Relaxed surfaces of Cs2C13B3 (P6/mmm)

Miller indices refer to the conventional cell with roughly a = 10.2 Å, c = 6.0 Å. A slab's termination, or an adsorbate's site, needn't be the most stable one. Unless it was free, the lattice is the bulk crystal's, which may come from another functional.

A (0001) slab (12 B, 52 C and 8 Cs atoms), relaxed in r2SCAN with the first 4 atoms held:
72
Lattice="10.2119 0 0 -5.1059 8.8437 0 0 0 28.495" pbc="T T F"
Cs 0 0 14.247
Cs 5.106 0 14.247
Cs -2.553 4.422 14.247
Cs 2.553 4.422 14.247
Cs 5.106 0 8.521
Cs 2.553 4.422 8.521
C 8.986 0.708 11.147
C 0 1.416 11.147
C 5.106 7.428 11.147
C -3.88 8.136 11.147
C 1.227 0.708 11.151
B 2.552 1.474 11.222
B 7.661 1.476 11.2
B -0.003 2.947 11.2
C 7.645 3.005 11.186
C -1.319 3.726 11.186
C 6.383 3.685 11.202
C 6.425 5.118 11.186
C -1.277 5.158 11.202
C -2.539 5.839 11.186
B 5.109 5.897 11.2
B -2.555 7.368 11.2
B 2.554 7.37 11.222
C 3.879 8.136 11.151
C 3.881 0.727 11.267
C 6.332 0.727 11.263
C 5.108 1.483 11.276
C 2.57 2.998 11.267
C 5.11 2.95 11.25
C 1.311 3.724 11.263
C 3.838 3.682 11.276
C 3.795 5.12 11.263
C 1.268 5.162 11.276
C 2.536 5.846 11.267
C -0.004 5.894 11.25
C -0.002 7.361 11.276
C -1.226 8.117 11.263
C 1.225 8.117 11.267
C 1.232 0.711 17.223
C 8.98 0.711 17.218
C 0 1.422 17.218
C 7.641 2.998 17.244
C -1.311 3.725 17.244
C 6.417 5.119 17.244
C -2.535 5.846 17.244
C 5.106 7.422 17.218
C -3.874 8.133 17.218
C 3.874 8.133 17.223
C 3.885 0.722 17.33
C 6.326 0.722 17.324
B 2.558 1.477 17.291
C 5.104 1.476 17.334
B 7.653 1.474 17.264
C 5.102 2.946 17.306
B 0.003 2.953 17.264
C 2.568 3.004 17.33
C 1.318 3.726 17.324
C 3.831 3.682 17.334
C 6.372 3.679 17.257
C 3.788 5.117 17.324
C -1.266 5.165 17.257
C 1.275 5.161 17.334
C 2.538 5.84 17.33
C 0.004 5.898 17.306
B 5.103 5.891 17.264
B -2.547 7.37 17.264
C 0.002 7.367 17.334
B 2.548 7.367 17.291
C -1.22 8.122 17.324
C 1.221 8.122 17.33
Cs 0 0 19.97
Cs -2.553 4.422 19.997

A (0001) slab (12 B, 52 C and 8 Cs atoms), relaxed in r2SCAN with the first 36 atoms held:
72
Lattice="10.2119 0 0 -5.1059 8.8437 0 0 0 25.4662" pbc="T T F"
Cs 0 0 11.219
Cs 5.106 0 11.219
Cs -2.553 4.422 11.219
Cs 2.553 4.422 11.219
C 1.229 0.709 14.247
C 3.884 0.724 14.247
C 6.328 0.724 14.247
C 8.983 0.709 14.247
C 0 1.419 14.247
B 2.555 1.475 14.247
C 5.106 1.479 14.247
B 7.657 1.475 14.247
C 5.106 2.948 14.247
B 0 2.95 14.247
C 2.569 3.001 14.247
C 7.643 3.001 14.247
C -1.315 3.725 14.247
C 1.315 3.725 14.247
C 3.834 3.682 14.247
C 6.378 3.682 14.247
C 3.791 5.118 14.247
C 6.421 5.118 14.247
C -1.272 5.161 14.247
C 1.272 5.161 14.247
C -2.537 5.842 14.247
C 2.537 5.842 14.247
C 0 5.896 14.247
B 5.106 5.894 14.247
B -2.551 7.369 14.247
C 0 7.365 14.247
B 2.551 7.369 14.247
C 5.106 7.425 14.247
C -3.877 8.134 14.247
C -1.222 8.12 14.247
C 1.222 8.12 14.247
C 3.877 8.134 14.247
C 1.22 0.705 8.18
C 3.889 0.716 8.176
C 6.323 0.716 8.176
C 8.992 0.705 8.18
C 0 1.409 8.18
B 2.549 1.472 8.172
C 5.106 1.479 8.175
B 7.662 1.472 8.172
B 0 2.944 8.172
C 5.106 2.948 8.187
C 2.565 3.01 8.176
C 7.647 3.01 8.176
C -1.324 3.726 8.176
C 1.324 3.726 8.176
C 3.834 3.682 8.175
C 6.378 3.682 8.175
C 3.782 5.118 8.176
C 6.43 5.118 8.176
C -1.272 5.161 8.175
C 1.272 5.161 8.175
C -2.541 5.834 8.176
C 2.541 5.834 8.176
C 0 5.896 8.187
B 5.106 5.9 8.172
B -2.556 7.372 8.172
C 0 7.365 8.175
B 2.556 7.372 8.172
C 5.106 7.435 8.18
C -3.886 8.139 8.18
C -1.217 8.127 8.176
C 1.217 8.127 8.176
C 3.886 8.139 8.18
Cs 0 0 17.074
Cs 5.106 0 17.069
Cs -2.553 4.422 17.069
Cs 2.553 4.422 17.069
